Relaxed structures: Au3Ca on amorphous ZrO2

The learned potential PET-MAD made the oxide and the electrode by melting and quenching. DFT then relaxed the atoms toward forces of 0.1 eV/Å.

A periodic stack of oxide and electrode (Au38Ca13O84Zr42), relaxed in r2SCAN:
177
Lattice="10.5 0 0 0 10.5 0 0 0 25.782" pbc="T T T"
Zr 3.892 9.434 0.041
O 6.874 5.615 0.132
Zr 3.359 2.469 0.169
Zr 1.098 6.207 0.537
Zr 9.534 9.546 0.709
O 8.112 7.949 0.781
Zr 10.185 2.513 0.886
Zr 6.91 1.304 1.082
O 0.566 4.41 1.201
O 3.543 0.543 1.307
O 5.309 2.864 1.259
O 0.331 0.555 1.433
O 5.193 8.354 1.397
O 8.115 3.041 1.495
O 0.24 7.923 1.493
Zr 6.913 4.672 1.912
O 4.978 5.722 1.896
O 7.872 10.098 1.88
O 2.639 2.768 2.143
O 2.208 6.169 2.362
O 2.687 8.873 2.41
Zr 7.049 8.231 2.453
Zr 1.997 0.318 2.629
Zr 4 7.294 2.838
O 7.79 6.244 2.854
O 6.038 1.099 3.001
O 0.019 2.68 3.051
Zr 1.42 4.247 3.231
Zr 4.508 2.614 3.25
Zr 1.031 7.729 3.475
O 0.071 5.85 3.631
O 6.087 3.957 3.701
O 0.659 9.771 3.854
O 5.558 7.824 3.961
O 3.153 1.095 4.136
O 8.81 0.803 4.183
O 3.303 4.153 4.219
O 8.057 8.434 4.303
O 2.746 7.42 4.642
Zr 8.872 6.316 4.692
Zr 6.859 0.826 4.872
O 8.635 4.302 4.865
Zr 9.727 2.557 4.993
O 0.952 3.702 5.244
O 5.258 2.178 5.302
O 10.362 7.785 5.252
Zr 9.645 9.764 5.328
O 5.376 9.999 5.513
O 6.938 6.164 5.625
Zr 6.574 4.048 5.691
Zr 6.427 8.21 5.882
Zr 3.813 0.729 6.01
O 7.739 2.293 6.02
Zr 2.868 4.092 6.21
O 7.768 9.964 6.291
O 10.248 0.974 6.356
O 4.815 4.555 6.598
Zr 2.809 7.751 6.637
O 2.534 9.779 6.574
O 4.717 7.518 6.788
O 2.746 2.209 6.876
O 2.213 5.814 7.12
Au 8.497 6.611 7.77
Ca 1.334 0.725 8.015
Ca 8.19 1.076 8.006
Ca 5.371 5.787 8.397
Au 8.108 4.139 8.619
Au 9.668 8.855 8.624
Ca 0.79 5.675 8.853
Au 5.805 2.717 8.994
Au 6.88 8.538 9.053
Au 4.595 0.374 9.253
Au 4.22 8.18 9.642
Au 0 2.896 9.661
Au 1.584 8.489 9.666
Au 2.853 3.088 9.773
Au 10.027 0.311 10.722
Au 7.255 0.104 10.786
Au 2.37 0.445 10.973
Au 6.616 4.544 11.02
Au 3.837 5.265 11.25
Au 9.431 4.931 11.282
Ca 8.968 7.898 11.479
Au 1.337 6.489 11.741
Au 8.426 2.359 11.809
Au 6.057 7.12 11.8
Ca 5.008 1.922 11.937
Ca 1.41 3.474 12.589
Ca 3.479 8.525 12.596
Au 6.447 9.529 13.166
Au 2.316 0.735 13.646
Au 0.571 8.158 13.781
Ca 9.679 0.273 13.9
Ca 6.968 4.924 13.89
Au 3.989 5.213 13.999
Au 9.971 5.597 13.973
Au 6.842 1.538 14.388
Au 8.287 7.92 14.501
Au 9.168 3.067 14.642
Au 4.234 2.608 14.868
Au 5.491 7.493 15.001
Au 4.565 10.269 15.088
Au 1.404 2.522 15.599
Au 2.844 7.91 15.616
Au 1.79 5.247 15.716
Au 1.212 10.082 16.155
Ca 10.362 7.238 16.598
Au 7.413 6.612 16.875
Au 9.734 1.368 16.974
Ca 4.618 5.148 17.037
Au 8.097 9.459 17.061
Au 8.498 4.035 17.164
Ca 6.508 1.616 17.378
O 5.244 3.298 18.095
O 0.047 7.802 18.836
Zr 10.393 9.805 18.925
O 4.89 6.307 18.964
O 5.159 0.746 19.64
O 7.506 1.892 19.638
O 1.636 10.23 19.614
Zr 6.743 6.755 19.694
O 2.984 2.227 19.814
O 1.972 5.653 19.849
Zr 4.976 2.881 19.968
Zr 8.411 3.66 19.965
O 10.444 4.087 19.974
O 8.546 5.893 20.037
Zr -0.001 6.274 20.15
O 6.656 8.664 20.264
O 6.561 4.426 20.432
Zr 3.386 0.017 20.523
O 9.155 9.944 20.53
Zr 1.866 3.662 20.583
Zr 3.709 6.5 20.568
Zr 6.985 0.154 20.652
O 3.768 8.501 20.83
O 3.775 4.345 21.191
O 5.683 6.523 21.519
O 5.773 2.453 21.849
O 8.641 3.472 22.106
O 0.001 6.635 22.054
O 5.425 10.298 22.09
O 2.825 0.895 22.176
O 7.837 0.554 22.527
O 1.319 3.904 22.498
Zr 6.516 4.373 22.6
O 3.157 6.541 22.569
Zr 5.542 8.296 22.574
Zr 9.39 9.581 22.608
O 0.98 9.226 22.661
O 7.655 8.358 22.839
O 10.261 0.886 23.252
O 7.993 5.607 23.327
Zr 5.28 1.337 23.537
Zr 3.046 4.633 23.485
Zr 10.035 5.078 23.482
Zr 8.648 2.078 23.721
Zr 2.081 7.875 23.671
O 3.828 8.892 23.668
Zr 1.706 0.538 23.815
O 5.093 5.162 23.776
O 3.92 2.861 23.883
O 6.762 2.761 24.131
O 1.434 5.869 24.265
O 5.841 7.641 24.544
O 9.393 8.949 24.596
O 3.628 0.717 24.701
O 9.754 3.466 24.715
Zr 7.932 7.238 24.677
O 9.752 6.258 25.13
O 1.797 9.47 25.149
O 1.448 2.068 25.34
O 5.955 0.364 25.36
O 3.264 4.633 25.6
Zr 4.882 6.095 25.636
O 8.788 1.105 25.678
O 3.092 7.331 25.685

A periodic stack of oxide and electrode (Au38Ca13O84Zr42), relaxed in r2SCAN:
177
Lattice="10.5 0 0 0 10.5 0 0 0 25.4576" pbc="T T T"
O 5.702 7.384 0.04
Zr 4.028 10.46 0.041
Zr 7.21 0.818 0.2
Zr 2.104 3.33 0.285
O 2.892 1.428 0.742
Zr 6.85 5.933 0.805
Zr 9.266 3.15 0.902
O 3.179 6.528 1.048
O 0.417 4.502 1.241
Zr 9.113 8.601 1.219
Zr 1.906 8.261 1.347
O 5.434 0.839 1.415
O 0.31 2.021 1.426
O 0.065 6.976 1.551
O 7.561 2.419 1.86
O 8.409 4.881 1.928
O 0.377 9.488 1.988
O 3.422 9.642 2.021
O 8.401 10.474 2.014
O 3.189 3.665 2.113
O 5.729 5.114 2.329
O 7.781 7.602 2.385
Zr 3.883 1.764 2.557
Zr 3.566 5.594 2.866
Zr 0.125 0.736 2.965
Zr 10.302 5.518 2.975
O 2.376 7.622 3.272
Zr 7.254 0.853 3.473
O 2.015 1.338 3.458
O 5.516 2.67 3.488
Zr 7.119 4.135 3.453
O 6.054 9.589 3.473
O 4.774 6.995 3.804
O 9.155 1.729 3.859
O 1.611 5.263 3.882
Zr 4.135 8.976 3.883
O 9.993 7.085 4.315
Zr 7.168 8.068 4.347
O 9.148 4.476 4.362
O 4.184 0.738 4.451
O 8.185 9.854 4.724
O 3.99 4.502 4.758
O 7.026 5.87 4.825
O 0.446 10.374 4.921
O 7.204 2.523 5.08
Zr 1.423 7.444 5.146
O 2.752 9.223 5.317
Zr 2.293 0.77 5.385
O 0.748 2.76 5.412
Zr 5.088 2.731 5.601
Zr 9.241 2.654 5.804
Zr 2.027 4.239 5.792
O 5.612 8.146 5.753
Zr 4.993 6.131 5.908
Zr 9.027 5.938 6.008
O 2.929 6.407 6.119
O 3.119 2.493 6.242
O 0.517 5.694 6.322
O 8.246 7.846 6.302
Zr 9.555 9.617 6.286
O 5.621 4.304 6.699
O 0.569 8.338 6.719
O 9.282 1.007 6.827
O 8.595 4.244 6.959
Au 5.084 0.82 7.631
Ca 6.481 8.735 7.766
Ca 1.851 6.884 8.18
Ca 6.942 4.065 8.507
Au 1.286 3.763 8.589
Au 4.931 6.59 8.842
Au 3.601 9.36 8.928
Au 8.823 10.032 9.204
Au 9.61 2.303 9.633
Au 6.836 1.349 9.7
Ca 3.226 1.844 9.73
Au 1.074 10.143 9.706
Au 7.631 6.67 9.77
Au 10.086 7.684 9.877
Au 3.161 4.911 10.382
Ca 10.272 4.957 10.944
Au 2.025 7.83 11.099
Au 5.55 3.289 11.296
Au 4.706 8.554 11.405
Au 5.533 5.968 11.575
Au 7.34 9.585 11.555
Au 0.737 1.327 11.842
Au 5.09 0.675 12.005
Ca 8.186 1.834 12.309
Au 3.147 2.571 12.62
Au 7.873 7.219 12.659
Ca 10.321 9.05 12.9
Au 7.816 4.554 13.235
Ca 2.892 5.855 13.293
Au 0.83 3.673 13.37
Au 2.901 9.016 13.567
Au 10.06 6.029 13.791
Au 5.697 3.001 14.121
Ca 6.048 9.003 14.258
Au 10.126 1.329 14.4
Au 5.712 5.957 14.412
Au 4.021 0.752 14.649
Au 1.333 7.536 15.327
Au 3.273 3.639 15.463
Au 8.253 3.081 15.598
Au 6.33 1.155 16.107
Au 9.195 7.329 16.148
Au 1.739 1.536 16.247
Ca 0.522 4.56 16.279
Au 3.656 6.306 16.31
Au 0.005 9.916 16.263
Au 6.136 7.37 16.811
Au 7.793 9.53 16.803
Ca 3.18 9.35 16.86
Ca 5.588 4.196 17.31
Ca 9.129 1.47 18.023
O 1.014 4.961 18.375
O 4.5 9.712 18.591
Zr 10.364 8.729 18.747
O 1.907 8.421 18.919
Zr 2.608 6.134 18.986
O 6.012 3.023 19.157
O 3.838 4.578 19.158
Zr 6.417 9.502 19.34
O 9.175 3.18 19.402
O 10.363 0.061 19.567
O 10.013 6.857 19.617
O 8.484 8.928 19.733
O 7.48 0.719 19.863
Zr 10.328 4.774 20.031
O 6.552 7.51 20.158
Zr 3.298 9.379 20.228
Zr 4.277 2.967 20.312
O 3.844 7.335 20.357
O 3.125 1.218 20.451
Zr 7.43 3.271 20.556
O 1.669 5.709 20.726
O 8.405 5.157 20.754
Zr 8.47 7.242 20.965
O 5.155 9.819 21.017
Zr 9.037 0.085 21.162
O 5.829 4.582 21.434
Zr 5.361 6.616 21.58
O 5.649 2.2 21.712
O 0.34 3.824 21.863
O 9.76 8.692 21.895
O 2.119 9.692 21.915
O 8.395 2.09 21.955
O 3.139 3.32 22.024
Zr 2.188 1.308 22.324
O 0.139 0.863 22.363
O 7.426 9.81 22.49
Zr 1.99 5.058 22.595
O 7.301 6.868 22.602
Zr 5.719 0.416 22.657
O 0.045 6.411 23.026
O 2.442 7.146 22.963
Zr 0.895 8.373 23.043
O 4.168 5.488 23.086
O 5.069 7.973 23.111
Zr 9.862 2.613 23.245
O 3.743 0.688 23.498
Zr 5.286 3.649 23.53
O 1.331 2.457 23.997
Zr 7.013 8.266 24.015
O 6.275 1.911 24.183
Zr 3.857 6.951 24.486
O 9.447 4.222 24.565
O 1.765 5.206 24.647
O 5.831 9.996 24.618
O 3.856 3.52 24.829
O 6.449 4.719 24.788
O 8.882 1.754 24.928
Zr 10.356 6.014 24.998
O 0.417 8.236 25.009
O 2.957 8.787 25.048
O 8.224 9.551 25.133
O 8.407 6.986 25.265

A periodic stack of oxide and electrode (Au38Ca13O84Zr42), relaxed in r2SCAN:
177
Lattice="10.5 0 0 0 10.5 0 0 0 25.7434" pbc="T T T"
O 3.001 2.183 0.058
O 5.76 5.247 0.221
Zr 7.578 9.346 0.236
Zr 7.697 2.12 0.316
Zr 3.993 4.097 0.255
O 9.495 3.393 0.383
O 1.77 8.194 0.455
O 8.822 0.503 0.843
O 0.909 1.004 0.924
O 9.569 8.634 0.986
O 3.044 5.658 1.145
O 6.23 0.254 1.254
O 3.346 10.391 1.292
O 8.08 5.886 1.423
Zr 5.973 6.756 1.55
O 1.334 3.426 1.801
O 0.285 5.885 1.795
O 4.67 8.262 1.774
O 7.504 3.028 2.097
Zr 2.574 1.698 2.191
O 7.261 8.368 2.19
O 4.053 3.409 2.285
Zr 2.407 8.759 2.304
Zr 10.161 0.028 2.46
Zr 9.678 3.96 2.453
Zr 9.274 7.247 2.548
Zr 2.292 4.958 2.992
Zr 5.535 9.704 3.089
O 1.719 0.09 3.228
Zr 5.84 2.445 3.19
O 0.375 8.52 3.24
O 10.031 2.106 3.314
O 4.329 0.976 3.366
O 5.812 6.079 3.362
O 2.524 6.957 3.365
O 8.748 5.287 3.686
O 6.806 0.764 3.853
O 3.798 9.052 4.137
O 0.546 4.461 4.163
O 2.392 2.408 4.318
O 9.237 10.161 4.289
O 8.828 7.46 4.733
O 5.832 3.359 4.859
O 3.17 5.057 4.898
O 6.406 8.917 4.867
Zr 6.611 6.848 4.965
Zr 2.813 0.228 5.083
Zr 0.451 2.506 5.2
Zr 3.001 7.229 5.302
Zr 0.031 8.894 5.435
Zr 9.702 5.603 5.482
Zr 7.694 10.333 5.536
O 0.776 6.864 5.598
O 0.815 0.593 5.685
O 9.216 3.47 5.88
Zr 3.56 3.375 6.013
O 4.887 6.902 6.046
O 2.092 8.966 5.956
O 7.413 5.524 6.213
O 3.891 1.339 6.327
Zr 7.222 3.432 6.462
O 7.091 1.419 6.595
O 1.664 3.352 6.744
O 9.082 9.361 6.78
O 5.135 3.733 7.277
Ca 5.268 1.417 8.138
Ca 5.415 5.875 8.093
Au 9.268 5.784 8.438
Ca 0.821 3.687 8.857
Au 1.081 6.986 8.956
Ca 9.202 8.882 9.022
Au 7.783 3.676 9.208
Au 3.524 7.959 9.28
Au 5.979 9.23 9.478
Au 7.933 1.022 9.654
Au 0.605 0.756 10.007
Au 3.39 0.054 10.054
Au 3.345 2.703 10.192
Au 3.104 5.399 10.182
Au 7.239 6.723 10.285
Au 5.732 4.445 10.911
Au 9.975 6.069 11.294
Ca 6.095 0.74 11.895
Au 2.864 8.376 12.014
Au 0.234 8.713 12.034
Au 8.113 8.677 12.062
Au 9.312 0.802 12.187
Au 5.55 8.145 12.249
Au 9.936 3.604 12.437
Au 2.21 3.76 12.581
Ca 1.81 0.883 12.802
Au 4.036 5.888 12.946
Au 4.917 3.197 13.205
Ca 7.337 5.689 13.242
Au 7.532 2.679 13.645
Au 4.341 10.046 13.881
Ca 0.961 6.032 13.972
Au 1.639 8.743 14.542
Ca 9.228 9.509 14.747
Au 9.865 1.919 14.792
Au 6.437 8.475 15.053
Au 4.208 1.728 15.505
Au 1.716 3.443 15.455
Au 3.845 7.139 15.474
Au 1.583 0.601 15.928
Au 4.27 4.441 15.902
Au 6.981 4.373 16.029
Au 9.752 4.472 15.97
Au 8.451 6.835 15.97
Au 4.197 9.673 16.642
Au 9.645 0.635 17.316
Ca 6.562 1.595 17.512
Ca 1.431 8.211 17.535
Ca 5.809 6.797 17.694
Au 7.585 9.136 17.695
Ca 2.667 2.443 18.094
O 1.549 6.326 18.795
O 4.582 1.188 19.142
O 3.912 4.096 19.284
O 4.236 7.481 19.281
O 2.061 9.797 19.257
O 6.877 3.185 19.366
O 10.121 8.399 19.422
O 0.859 2.109 19.491
Zr 4.146 9.594 19.465
Zr 0.256 10.439 19.785
Zr 3.204 5.869 19.892
O 9.745 4.767 20.26
Zr 0.272 6.634 20.325
Zr 5.063 2.688 20.365
O 6.995 6.322 20.437
Zr 7.954 8.563 20.413
O 5.936 9.361 20.536
Zr 7.812 4.296 20.662
Zr 0.422 3.135 21.084
O 8.944 10.187 21.113
O 1.624 4.873 21.185
O 1.871 7.5 21.245
O 9.324 7.318 21.612
O 3.52 10.08 21.603
O 0.692 0.836 21.679
O 6.025 1.371 21.726
O 3.515 2.688 21.733
O 4.129 5.668 21.723
O 8.998 2.706 21.754
O 6.204 4.011 21.865
Zr 5.953 6.549 22.201
O 7.162 8.399 22.439
Zr 5.585 9.909 22.568
Zr 2.543 1.081 22.663
Zr 9.089 0.855 22.825
O 4.598 8.044 22.834
Zr 2.768 4.562 22.964
Zr 2.529 8.23 22.959
O 1.384 2.93 23.069
O 7.527 5.903 23.255
Zr 5.933 2.628 23.429
Zr 8.968 7.583 23.564
O 4.462 1.03 23.651
O 7.422 1.107 23.948
O 2.603 6.439 23.896
O 0.565 8.019 23.937
O 4.417 3.982 23.961
O 2.238 10.052 24.043
O 8.982 9.528 24.25
O 10.414 1.194 24.291
O 7.488 3.503 24.492
O 9.796 5.968 24.725
O 5.833 9.61 24.716
O 1.912 4.411 25.003
O 7.455 7.46 25.248
Zr 7.912 5.306 25.253
Zr 0.866 2.653 25.427
Zr 0.431 9.746 25.366
Zr 1.206 6.374 25.532
Zr 4.627 0.48 25.64
O 5.598 2.342 25.707

A periodic stack of oxide and electrode (Au38Ca13O84Zr42), relaxed in r2SCAN:
177
Lattice="10.5 0 0 0 10.5 0 0 0 26.338" pbc="T T T"
O 5.953 3.932 0.05
Zr 0.11 7.322 0.039
Zr 3.411 9.536 0.123
Zr 7.621 5.33 0.16
O 2.16 5.967 0.213
Zr 7.105 8.715 0.163
O 7.911 0.1 0.275
O 8.512 3.18 0.263
Zr 6.714 1.946 0.397
Zr 4.187 5.914 0.569
O 10.292 1.405 1.041
O 8.349 7.301 1.14
O 0.465 3.882 1.307
O 3.8 7.901 1.312
O 2.515 0.167 1.442
O 10.368 9.178 1.392
O 5.154 1.567 1.657
O 3.409 4.245 1.77
O 0.338 6.7 2.017
O 6.085 9.082 1.986
O 7.977 4.74 2.129
O 5.492 6.124 2.172
O 7.584 1.881 2.331
Zr 9.265 3.071 2.351
Zr 0.867 0.298 2.537
Zr 1.596 5.142 2.52
Zr 3.892 2.522 2.878
Zr 9.524 7.926 3.08
Zr 6.715 0.181 3.169
Zr 4.71 7.887 3.228
O 8.511 9.715 3.351
O 2.151 1.689 3.517
Zr 6.681 5.286 3.599
O 2.843 6.704 3.565
O 10.112 1.619 3.676
O 10.397 4.272 3.73
O 5.158 3.807 4.002
O 8.025 6.828 4.091
O 0.495 9.399 4.072
O 2.435 4.178 4.247
O 5.076 1.192 4.254
O 3.462 9.105 4.34
O 6.012 9.16 4.54
O 0.106 6.917 4.749
O 7.765 4.019 4.842
O 5.433 6.501 4.818
O 7.608 1.108 4.969
Zr 0.908 2.792 4.976
Zr 1.948 7.878 5.051
Zr 9.33 0.108 5.208
Zr 6.2 2.567 5.46
Zr 3.862 4.963 5.532
Zr 9.339 5.385 5.482
Zr 4.657 10.149 5.891
Zr 7.028 7.802 5.998
O 8.526 9.066 6.132
O 0.002 1.354 6.244
O 2.952 6.583 6.31
O 10.494 4.079 6.383
O 5.333 4.043 6.625
O 8.068 6.26 6.705
O 5.519 1.243 6.857
Au 2.824 2.529 6.976
O 5.412 8.62 6.984
Au 2.263 10 7.249
Ca 0.032 2.656 8.188
Ca 3.73 7.623 8.27
Ca 5.428 2.665 8.7
Au 2.351 1.197 9.424
Au 1.187 6.202 9.393
Au 8.128 1.436 9.466
Au 2.804 3.996 9.494
Au 8.237 4.082 9.695
Au 8.85 6.674 9.951
Au 8.492 9.326 10.004
Au 6.289 7.455 10.219
Au 10.401 0.734 11.068
Au 4.198 8.763 11.16
Ca 0.857 8.372 11.346
Au 6.22 0.503 11.529
Au 4.467 2.68 11.529
Au 10.328 4.949 11.547
Ca 3.971 5.779 11.601
Au 2.619 0.294 11.974
Au 1.496 2.794 12.038
Ca 8.247 2.575 12.307
Au 8.516 9.845 12.762
Ca 7.934 6.528 13.08
Au 6.021 4.178 13.413
Au 1.522 6.203 13.485
Au 6.004 8.825 13.562
Au 3.002 8.709 13.708
Au 3.171 4.024 13.902
Ca 4.662 1.125 14.05
Ca 0.621 0.69 14.22
Au 10.389 3.768 14.177
Au 10.337 8.182 14.233
Au 4.762 6.522 14.412
Au 8.329 9.592 15.56
Au 8.397 1.72 15.776
Au 8.01 4.345 15.798
Au 5.245 4.051 16.088
Au 0.09 5.886 16.112
Au 2.418 7.467 16.136
Au 8.084 6.978 16.271
Au 5.668 9.948 16.273
Au 2.828 2.235 16.383
Au 2.885 10.092 16.407
Au 2.659 4.873 16.719
Ca 0.072 3.196 17.359
Ca 5.163 6.993 17.379
Ca 0.099 8.974 17.407
Au 7.512 8.905 18.208
Ca 5.302 1.719 18.291
O 7.441 1.983 19.484
O 0.34 2.992 19.637
O 5.146 7.141 19.649
O 0.277 9.965 19.554
O 7.486 5.53 19.846
O 2.846 1.303 20.033
O 5.157 3.426 20.034
O 5.461 0.067 20.091
Zr 7.484 0.128 20.379
O 0.247 6.544 20.365
Zr 7.144 3.665 20.503
O 2.639 8.268 20.483
Zr 0.716 1.246 20.623
Zr 7.022 7.184 20.641
O 2.629 4.818 20.65
Zr 0.485 4.641 20.948
Zr 3.682 6.577 20.893
Zr 0.49 8.469 20.879
Zr 3.711 10.126 21.005
Zr 3.551 2.971 21.124
O 8.489 8.842 21.115
O 9.271 1.149 21.393
O 8.999 4.169 21.634
O 1.732 10.141 21.956
O 1.548 2.505 22.07
O 5.481 6.494 22.059
O 4.083 1.232 22.369
O 6.646 3.1 22.399
O 7.02 0.123 22.466
O 8.125 6.891 22.662
O 4.48 9.106 22.681
O 2.964 6.891 22.831
O 0.034 8.562 22.826
O 0.622 5.109 22.895
O 3.748 3.792 22.991
Zr 8.328 1.874 23.098
Zr 8.484 8.967 23.221
Zr 9.051 5.267 23.468
Zr 2.033 8.716 23.714
Zr 5.29 0.237 23.93
Zr 2.505 1.929 23.936
Zr 5.173 7.298 23.937
O 9.108 0.261 24.085
O 9.424 3.207 24.093
Zr 5.514 3.671 24.196
Zr 2.235 5.491 24.281
O 6.623 8.783 24.275
O 7.222 4.936 24.388
O 0.999 7.015 24.541
O 3.089 10.441 24.473
O 6.776 1.801 24.6
O 4.334 5.422 24.816
O 4.355 2.085 24.859
O 0.807 1.309 25.018
O 1.805 3.625 24.96
O 3.609 7.95 25.019
O 9.085 8.492 25.324
O 9.521 5.579 25.586
O 1.254 9.139 25.662
Zr 0.031 3.03 25.839
O 5.292 10.139 25.924
Zr 9.995 10.378 25.935
O 6.097 6.867 25.968

A periodic stack of oxide and electrode (Au38Ca13O84Zr42), relaxed in r2SCAN:
177
Lattice="10.5 0 0 0 10.5 0 0 0 25.7097" pbc="T T T"
Zr 2.018 8.28 0.133
Zr 9.545 0.402 0.247
Zr 2.082 2.826 0.269
Zr 7.385 3.052 0.485
Zr 9.72 5.852 0.473
O 3.322 4.379 0.619
O 0.968 6.742 0.909
O 3.619 6.859 0.881
O 0.626 9.59 0.928
O 0.566 1.631 1.104
O 5.854 9.789 1.098
O 6.248 7.225 1.274
O 3.228 1.492 1.385
O 3.161 9.37 1.409
O 0.903 4.201 1.504
O 8.658 4.445 1.504
O 6.033 4.501 1.47
O 5.897 1.9 1.67
O 8.538 9.643 1.722
O 8.458 1.702 1.768
Zr 2.423 5.561 2.07
O 9.048 6.944 2.052
Zr 4.633 8.143 2.244
Zr 1.806 0.287 2.328
Zr 7 0.275 2.555
Zr 7.319 5.952 2.672
Zr 10.035 2.928 2.781
O 3.939 4.839 3.161
Zr 9.38 8.527 3.325
Zr 5.356 3.378 3.361
O 2.904 7.253 3.411
O 1.087 1.861 3.538
O 5.475 9.526 3.608
O 5.544 6.901 3.691
O 0.466 9.787 3.757
O 10.193 4.555 3.882
O 7.065 4.423 3.975
O 2.925 10.215 4.104
O 6.284 1.508 4.197
O 3.811 2.301 4.26
O 8.001 7.251 4.263
O 7.997 9.797 4.258
O 9.16 1.89 4.47
O 0.267 7.372 4.616
Zr 4.547 0.553 5.048
Zr 4.077 6.088 5.024
O 2.244 5.008 5.149
Zr 6.455 8.338 5.057
Zr 1.974 8.577 5.078
Zr 0.396 0.994 5.365
O 5.025 4.269 5.401
Zr 0.242 5.555 5.468
O 3.957 8.108 5.728
Zr 7.749 1.084 5.769
Zr 3.077 3.222 6.063
O 1.213 2.569 6.227
O 6.102 6.675 6.245
O 6.2 10.113 6.152
Zr 7.01 4.729 6.359
O 1.324 9.913 6.357
O 9.035 5.048 6.524
O 9.368 0.37 6.636
O 4.095 1.565 6.72
O 7.054 2.701 6.724
Au 1.557 6.794 7.84
Ca 4.88 7.602 8.043
Ca 10.374 9.4 8.111
Au 3.7 4.837 8.262
Ca 5.502 2.246 8.467
Ca 9.765 4.701 8.754
Au 2.402 0.398 9.16
Au 6.609 5.097 9.162
Au 1.985 3.243 9.723
Au 5.017 10.143 9.707
Au 7.815 0.058 9.804
Au 10.43 1.301 9.961
Au 7.635 7.83 10.13
Au 2.742 8.273 10.089
Au 0.065 7.205 10.252
Au 8.036 2.786 10.403
Au 4.502 3.742 10.919
Au 8.52 5.386 11.383
Au 5.726 6.139 11.696
Au 6.06 1.437 11.822
Au 10.473 3.415 11.798
Ca 2.866 1.172 11.868
Ca 2.552 5.795 11.872
Ca 9.437 9.959 12.286
Ca 5.294 8.991 12.457
Au 2.263 8.796 12.781
Au 0.041 7.069 13.148
Au 7.807 7.61 13.099
Au 0.562 1.537 13.836
Au 8.167 2.004 13.809
Ca 5.918 3.905 13.792
Au 3.118 2.985 14.109
Au 0.922 4.568 14.136
Au 8.749 4.959 14.157
Au 4.602 6.578 14.184
Au 5.027 0.923 14.321
Au 0.517 9.29 14.888
Au 8.356 9.194 15.588
Au 7.122 6.691 15.678
Au 2.738 7.956 15.737
Au 5.57 9.067 15.669
Au 2.955 5.252 16.029
Ca 2.739 0.32 16.295
Au 9.996 0.819 16.388
Au 9.037 3.358 16.417
Au 1.299 3.05 16.566
Ca 10.353 6.569 16.638
Au 6.475 4.262 16.784
Ca 6.959 1.11 17.011
Au 4.119 2.911 17.053
Ca 4.946 6.832 17.799
O 2.4 0.32 18.591
O 10.205 6.553 18.984
Zr 1.885 2.253 19.151
O 3.128 7.449 19.21
O 7.141 1.22 19.274
O 1.869 4.405 19.483
O 6.628 7.08 19.545
O 4.831 5.13 19.577
O 10.476 2.559 19.732
O 8.473 4.151 19.693
Zr 2.921 9.326 19.821
O 4.985 9.819 19.801
Zr 10.398 4.786 20.111
Zr 6.764 5.158 20.208
Zr 3.125 5.728 20.336
Zr 8.469 2.178 20.39
O 3.419 2.08 20.53
O 0.964 9.303 20.516
Zr 5.395 1.276 20.566
Zr 10.012 7.848 20.568
O 8.366 8.945 20.659
O 6.413 3.077 20.847
Zr 6.309 8.572 20.835
O 1.183 6.424 21.283
O 8.981 6.205 21.438
O 4.651 7.536 21.608
O 9.502 0.877 21.719
O 6.655 0.036 21.755
O 3.101 9.66 21.868
O 0.148 4.05 21.989
O 2.937 4.635 22.089
O 6.588 5.293 22.205
O 1.459 1.562 22.351
O 4.956 1.895 22.512
O 8.29 2.901 22.494
Zr 1.143 10.062 22.527
O 10.084 8.631 22.643
Zr 3.119 2.679 22.713
Zr 8.448 9.903 22.713
O 7.238 8.113 22.93
Zr 6.327 3.341 23.054
Zr 1.292 5.466 23.095
Zr 10.124 2.416 23.242
Zr 8.086 6.224 23.287
Zr 3.924 8.281 23.311
O 4.608 4.133 23.977
O 2.52 6.87 24.045
O 10.345 0.402 24.064
O 1.413 3.533 24.15
O 10.001 5.605 24.147
O 2.174 9.352 24.177
O 5.361 7.069 24.44
O 4.981 9.647 24.45
O 3.276 1.738 24.602
O 7.13 4.615 24.683
O 6.236 2.018 24.831
O 7.977 10.025 24.759
O 9.097 2.405 25.079
O 8.286 7.1 25.2
Zr 6.699 8.472 25.28
Zr 5.002 5.361 25.477
Zr 4.777 0.869 25.679
